Relaxed surfaces of ReSm6O12 (R-3)

Miller indices refer to the conventional cell with roughly a = 10.0 Å, c = 9.6 Å. A slab's termination, or an adsorbate's site, needn't be the most stable one. Unless it was free, the lattice is the bulk crystal's, which may come from another functional.

A (0001) slab (48 O, 4 Re and 24 Sm atoms, net moment 3.9 μB), relaxed in r2SCAN:
76
Lattice="9.9951 0 0 4.9976 8.656 0 0 0 27.0589" pbc="T T F"
O 1.572 0.34 7.823
O 8.914 1.192 7.823
O 4.506 7.124 7.823
O 11.251 4.2 8.122
O 8.006 5.468 8.122
O 10.728 7.644 8.122
Sm 9.159 3.626 8.647
Sm 12.27 6.119 8.647
Sm 8.556 7.567 8.647
Re 0 0 8.698
Sm 6.537 0.96 9.035
Sm 2.56 2.515 9.035
Sm 5.896 5.182 9.035
O 4.232 1.021 9.31
O 6.995 3.154 9.31
O 3.766 4.481 9.31
O 10.485 1.529 9.85
O 6.077 7.467 9.85
O 13.424 8.316 9.85
O 9.43 4.135 10.888
O 11.694 6.099 10.888
O 8.861 7.078 10.888
O 6.304 1.208 11.243
O 2.892 2.593 11.243
O 5.797 4.855 11.243
Sm 4.161 0.676 11.749
Sm 7.329 3.266 11.749
Sm 3.502 4.714 11.749
Re 9.995 5.771 11.959
Sm 10.782 2.234 12.153
Sm 6.538 6.858 12.153
Sm 12.665 8.221 12.153
O 2.071 0.342 12.598
O 8.664 1.623 12.598
O 4.258 6.691 12.598
O 11.121 4.524 12.974
O 8.352 5.419 12.974
O 10.512 7.369 12.974
O 4.48 1.287 14.085
O 6.64 3.237 14.085
O 3.872 4.132 14.085
O 10.735 1.965 14.461
O 6.329 7.033 14.461
O 12.921 8.314 14.461
Sm 2.328 0.435 14.906
Sm 8.454 1.798 14.906
Sm 4.211 6.423 14.906
Re 4.998 2.885 15.1
Sm 11.491 3.942 15.31
Sm 7.664 5.39 15.31
Sm 10.831 7.98 15.31
O 9.196 3.801 15.816
O 12.101 6.063 15.816
O 8.689 7.448 15.816
O 6.131 1.578 16.17
O 3.298 2.557 16.17
O 5.563 4.521 16.17
O 1.569 0.34 17.209
O 8.916 1.189 17.209
O 4.508 7.127 17.209
O 11.226 4.175 17.748
O 7.998 5.502 17.748
O 10.761 7.635 17.748
Sm 9.097 3.474 18.024
Sm 12.433 6.141 18.024
Sm 8.455 7.696 18.024
Re 0 0 18.361
Sm 6.437 1.089 18.412
Sm 2.723 2.537 18.412
Sm 5.833 5.03 18.412
O 4.265 1.012 18.937
O 6.986 3.188 18.937
O 3.741 4.456 18.937
O 10.487 1.532 19.235
O 6.078 7.464 19.235
O 13.42 8.316 19.235

A (3-1-21) slab (48 O, 4 Re and 24 Sm atoms, net moment 4 μB), relaxed in r2SCAN:
76
Lattice="6.5897 0 0 2.9712 13.4978 0 0 0 27.1495" pbc="T T F"
O 6.65 11.568 7.794
O 3.191 13.286 7.965
O 3.337 2.027 8.081
O 3.169 9.678 8.198
O 7.147 4.193 8.29
Sm 4.54 11.508 8.499
Sm 4.57 0.07 8.58
Sm 4.602 3.705 8.822
O 2.935 5.449 8.755
Sm 1.266 1.518 8.931
O 7.937 7.466 8.858
Sm 4.112 7.801 8.97
Sm 7.716 10.027 9.019
Re 7.687 5.691 9.117
O 5.711 6.027 9.426
O 5.638 1.858 9.63
O 5.567 9.486 9.552
O 5.424 13.232 9.819
O 8.275 11.979 10.267
O 4.252 3.808 11.002
O 1.204 5.459 10.952
O 1.238 1.97 11.222
O 4.047 7.751 11.15
O 7.964 9.624 11.483
Sm 5.283 5.722 11.762
O 3.714 10.997 11.849
Sm 5.605 2.091 11.929
Sm 5.594 9.438 11.862
Sm 2.069 0.023 12.055
Re 8.583 11.508 12.074
Sm 2.074 7.416 12.193
Sm 2.299 3.65 12.299
O 6.696 11.725 12.482
O 9.147 13.285 12.53
O 6.43 7.431 12.741
O 3.518 1.717 12.783
O 3.337 5.627 13.005
O 6.476 4.04 13.065
O 5.234 9.539 14.145
O 8.684 11.127 14.085
O 2.141 7.735 14.408
O 5.053 13.449 14.367
O 6.013 1.882 14.62
O 1.874 3.442 14.668
Sm 6.272 11.516 14.85
Sm 6.497 7.75 14.956
Sm 3.53 1.646 15.094
Re 6.577 3.658 15.076
Sm 2.965 13.075 15.22
O 4.857 4.169 15.301
Sm 2.976 5.729 15.287
Sm 3.287 9.444 15.388
O 7.196 5.542 15.666
O 7.333 13.196 15.927
O 4.524 7.415 15.999
O 4.319 11.359 16.147
O 7.366 9.707 16.197
O 6.885 3.187 16.883
O 3.146 1.935 17.331
O 2.933 13.308 17.52
O 3.003 5.68 17.597
O 2.86 9.139 17.724
Re 7.473 9.475 18.032
Sm 7.444 5.139 18.131
Sm 4.333 0.15 18.219
Sm 4.459 7.366 18.179
O 7.224 7.701 18.292
Sm 3.969 11.462 18.328
O 5.635 9.717 18.394
Sm 1.029 1.598 18.569
Sm 4.03 3.659 18.65
O 8.013 10.973 18.859
O 5.401 5.488 18.952
O 5.233 13.139 19.069
O 5.379 1.881 19.185
O 1.921 3.598 19.355
